Relaxed structures from a DFT study of interstitial O in amorphous Ga-Zn oxide (Ga:Zn = 1:1)

They can include metastable forms and reference structures, such as a clean host or a free molecule. Learned potentials proposed many of the starting structures, and made any amorphous part.

A periodic cell (Ga36O91Zn36, charge -2), relaxed in r2SCAN:
163
Lattice="12.6973 0 0 0 12.6973 0 0 0 12.6973" pbc="T T T"
O 8.078 1.029 0.034
O 5.443 1.053 0.092
Zn 7.062 7.307 0.061
O 0.474 7.234 0.226
Zn 6.748 2.493 0.375
Zn 3.679 1.098 0.787
O 7.209 11.308 0.895
O 2.947 11.983 0.942
Ga 0.59 5.511 0.992
Zn 12.066 8.827 1.194
O 10.315 12.363 1.328
O 7.88 8.48 1.371
O 5.849 6.227 1.463
Ga 8.461 12.622 1.464
Ga 11.34 1.343 1.608
Zn 10.089 4.629 1.587
O 3.123 8.141 1.685
Zn 1.163 11.968 1.687
O 0.463 1.253 1.941
O 0.642 10.033 1.998
O 7.109 3.404 2.059
O 1.851 4.736 2.145
O 11.817 5.418 2.128
Ga 6.916 9.858 2.084
O 10.426 2.837 2.326
O 8.71 5.833 2.318
Ga 6.964 5.183 2.502
O 10.767 8.059 2.492
O 3.437 1.812 2.552
Zn 1.754 2.779 2.553
Zn 4.689 7.423 2.578
Ga 8.98 7.661 2.592
Ga 1.858 8.902 2.743
O 7.855 0.716 2.993
O 5.545 9.12 3.05
Ga 11.79 6.785 3.347
O 0.892 7.338 3.273
O 7.994 10.641 3.332
Ga 7.411 2.401 3.558
Ga 2.013 5.847 3.598
O 11.177 0.784 3.778
O 4.863 11.982 3.764
O 1.862 12.341 3.839
Ga 3.553 0.577 3.892
Zn 6.741 12.146 3.928
O 3.694 6.399 4.048
Ga 10.41 2.465 4.129
Zn 0.377 0.89 4.188
O 6.438 5.24 4.244
O 2.568 9.61 4.286
Zn 4.46 10.152 4.297
O 8.395 8.001 4.364
O 1.42 2.489 4.482
O 8.748 2.955 4.707
O 6.083 2.255 4.809
Zn 10.745 11.914 4.879
Ga 8.201 9.887 5.023
Ga 1.504 10.927 5.005
O 1.107 5.286 5.089
O 11.267 6.58 5.065
O 12.407 10.726 5.098
Zn 7.249 6.577 5.336
O 11.467 3.354 5.43
Zn 5.608 3.997 5.478
O 9.965 10.177 5.469
Ga 0.64 3.612 5.644
O 3.762 1.036 5.705
O 7.269 11.489 5.672
Zn 9.774 7.566 5.811
Ga 3.899 6.461 5.884
O 9.785 0.485 6.088
Zn 5.543 0.99 6.233
Zn 0.386 6.767 6.16
O 5.568 7.201 6.247
O 4.662 9.912 6.311
O 0.205 0.699 6.387
Zn 10.531 4.941 6.41
O 8.8 5.969 6.42
Ga 11.569 9.755 6.465
Zn 8.031 2.787 6.558
O 2.403 7.162 6.639
Zn 2.143 0.809 6.664
O 4.164 4.746 6.682
O 7.674 8.988 6.729
O 2.084 11.463 6.68
Zn 10.996 1.824 6.825
Ga 8.315 12.435 6.834
O 0.028 8.448 7.09
Ga 5.881 8.806 7.098
O 6.714 4.061 7.253
O 7.107 1.115 7.358
O 9.73 3.305 7.423
O 0.959 3.576 7.472
Ga 3.464 10.632 7.498
O 10.207 8.423 7.553
O 11.792 5.941 7.667
O 11.313 10.997 7.81
Ga 12.406 12.44 7.926
Zn 8.066 5.468 8.094
Ga 8.835 9.53 8.104
Ga 5.335 4.934 8.186
Zn 2.788 3.476 8.267
O 8.47 11.328 8.253
Ga 2.378 7.695 8.364
O 2.491 1.504 8.501
O 11.53 1.228 8.602
Ga 11.668 7.668 8.558
O 4.436 11.783 8.582
O 2.68 9.459 8.675
Zn 0.147 5.005 8.948
O 6.454 6.217 8.876
Zn 0.343 2.329 8.993
O 5.875 9.055 8.959
O 3.879 6.835 9.109
Ga 9.778 3.2 9.246
Zn 7.002 1.124 9.379
O 4.289 4.07 9.446
Ga 3.655 0.482 9.503
O 1.132 6.84 9.487
O 0.43 11.762 9.578
O 8.9 4.781 9.668
Zn 11.21 10.626 9.741
Ga 5.492 7.451 9.838
O 5.152 1.507 9.902
O 8.744 1.835 9.889
O 11.482 3.66 9.928
O 1.671 4.178 9.922
O 12.318 9.033 9.862
O 9.231 9.537 9.924
Zn 5.551 10.751 9.853
Zn 1.347 9.997 9.966
Zn 8.626 11.383 10.222
Zn 2.816 5.734 10.319
O 10.991 6.895 10.304
O 6.927 12.116 10.499
O 0.66 1.842 10.899
Ga 4.771 2.973 10.946
O 2.719 12.391 10.909
Ga 9.665 5.741 11.003
O 10.304 11.949 11.003
Ga 0.878 0.058 11.091
Zn 0.023 7.509 11.087
Zn 9.827 8.495 11.428
Zn 9.548 1.12 11.472
Ga 1.718 3.23 11.507
O 5.532 7.307 11.622
O 2.29 9.51 11.635
O 5.025 10.85 11.747
Ga 11.544 3.392 11.777
O 8.681 7.032 11.8
O 3.297 2.604 12.043
O 5.886 3.931 12.005
O 3.01 5.944 12.19
Ga 3.245 10.993 12.154
O 10.257 4.602 12.33
Ga 6.237 12.22 12.256
O 11.044 1.806 12.484
O 0.42 4.089 12.503
Zn 4.884 5.565 12.515
O 0.143 11.929 12.539
Zn 2.581 7.814 12.574
O 10.904 9.588 12.57
Ga 11.085 11.403 12.603

A periodic cell (Ga36O91Zn36, charge -2), relaxed in HSE06:
163
Lattice="12.6973 0 0 0 12.6973 0 0 0 12.6973" pbc="T T T"
O 8.08 1.035 0.036
O 5.449 1.038 0.105
Zn 7.076 7.307 0.055
O 0.475 7.225 0.221
Zn 6.741 2.492 0.376
Zn 3.689 1.093 0.799
O 7.211 11.308 0.897
O 2.941 11.983 0.933
Ga 0.588 5.51 0.993
Zn 12.055 8.833 1.199
O 10.31 12.376 1.321
O 7.88 8.479 1.377
O 5.855 6.228 1.461
Ga 8.457 12.628 1.457
Ga 11.342 1.349 1.604
Zn 10.094 4.635 1.586
O 3.113 8.146 1.695
Zn 1.16 11.966 1.679
O 0.456 1.25 1.947
O 0.639 10.029 2.004
O 7.104 3.405 2.065
O 11.819 5.428 2.126
Ga 6.921 9.856 2.082
O 1.842 4.743 2.152
O 10.441 2.841 2.329
O 8.707 5.836 2.312
Ga 6.966 5.184 2.496
O 10.764 8.051 2.493
O 3.437 1.811 2.561
Zn 1.76 2.781 2.568
Zn 4.686 7.427 2.573
Ga 8.979 7.66 2.593
Ga 1.851 8.902 2.752
O 7.845 0.715 2.981
O 5.536 9.134 3.031
Ga 11.792 6.787 3.347
O 0.89 7.338 3.282
O 7.992 10.633 3.332
Ga 7.415 2.396 3.554
Ga 2.009 5.849 3.604
O 11.177 0.789 3.786
O 4.865 11.996 3.791
Ga 3.55 0.583 3.905
Zn 6.749 12.138 3.921
O 1.866 12.349 3.85
O 3.687 6.401 4.049
Ga 10.419 2.467 4.126
Zn 0.378 0.894 4.187
O 6.445 5.254 4.234
O 2.564 9.621 4.283
Zn 4.458 10.158 4.294
O 8.398 8.004 4.362
O 1.405 2.497 4.488
O 8.755 2.939 4.698
O 6.099 2.262 4.813
Zn 10.751 11.917 4.891
Ga 8.216 9.889 5.021
Ga 1.509 10.934 5.008
O 1.103 5.282 5.091
O 11.268 6.583 5.06
O 12.416 10.733 5.109
Zn 7.252 6.586 5.334
O 11.464 3.351 5.436
Zn 5.612 4.01 5.459
O 9.978 10.163 5.466
O 3.758 1.062 5.706
Ga 0.634 3.615 5.653
O 7.289 11.487 5.664
Zn 9.775 7.565 5.812
Ga 3.906 6.471 5.88
O 9.782 0.48 6.096
Zn 5.542 1.004 6.227
Zn 0.384 6.77 6.157
O 5.569 7.219 6.235
O 4.673 9.917 6.317
O 0.208 0.69 6.404
Zn 10.527 4.944 6.415
O 8.798 5.972 6.424
Ga 11.579 9.76 6.467
Zn 8.031 2.779 6.55
O 2.409 7.159 6.639
Zn 2.148 0.794 6.675
O 4.18 4.762 6.662
O 7.682 8.997 6.73
O 2.108 11.46 6.671
Zn 10.985 1.824 6.828
Ga 8.311 12.434 6.836
O 0.024 8.45 7.088
Ga 5.891 8.812 7.096
O 6.713 4.049 7.245
O 7.107 1.105 7.361
O 9.723 3.306 7.429
O 0.95 3.57 7.48
Ga 3.471 10.622 7.5
O 10.214 8.425 7.551
O 11.794 5.948 7.665
O 11.312 10.995 7.811
Ga 12.392 12.443 7.932
Zn 8.053 5.456 8.091
Ga 8.852 9.538 8.092
Ga 5.331 4.914 8.169
O 8.477 11.328 8.248
Zn 2.772 3.448 8.295
Ga 2.38 7.689 8.361
O 2.496 1.487 8.509
O 11.517 1.227 8.601
Ga 11.671 7.672 8.553
O 4.426 11.768 8.598
O 2.667 9.453 8.661
Zn 0.149 5.008 8.942
O 6.434 6.203 8.855
Zn 0.315 2.333 9.006
O 5.87 9.044 8.956
O 3.87 6.838 9.118
Ga 9.769 3.205 9.249
Zn 7.002 1.118 9.386
O 4.292 4.054 9.429
Ga 3.656 0.471 9.511
O 1.133 6.836 9.48
O 0.42 11.763 9.579
O 8.909 4.792 9.666
Zn 11.213 10.624 9.74
Ga 5.49 7.437 9.825
O 5.148 1.498 9.913
O 8.74 1.85 9.901
O 11.477 3.657 9.931
O 1.671 4.175 9.93
O 12.318 9.028 9.86
O 9.235 9.537 9.912
Zn 5.55 10.738 9.86
Zn 1.348 9.994 9.962
Zn 8.625 11.376 10.214
Zn 2.803 5.741 10.323
O 10.994 6.893 10.297
O 6.927 12.105 10.508
O 0.663 1.835 10.899
Ga 4.761 2.971 10.939
O 2.709 12.38 10.905
Ga 9.671 5.746 11.001
O 10.294 11.946 11.009
Ga 0.874 0.054 11.088
Zn 0.022 7.499 11.079
Zn 9.835 8.499 11.413
Zn 9.55 1.121 11.478
Ga 1.714 3.222 11.507
O 5.559 7.294 11.603
O 2.292 9.511 11.633
Ga 11.546 3.402 11.779
O 8.699 7.035 11.803
O 5.019 10.849 11.752
O 3.292 2.6 12.033
O 5.877 3.92 11.995
O 3.024 5.953 12.185
Ga 3.241 10.993 12.152
O 10.263 4.61 12.325
Ga 6.233 12.21 12.26
O 11.045 1.821 12.485
O 0.423 4.091 12.5
Zn 4.896 5.569 12.51
O 0.131 11.936 12.534
Zn 2.576 7.816 12.589
O 10.902 9.597 12.57
Ga 11.079 11.409 12.604
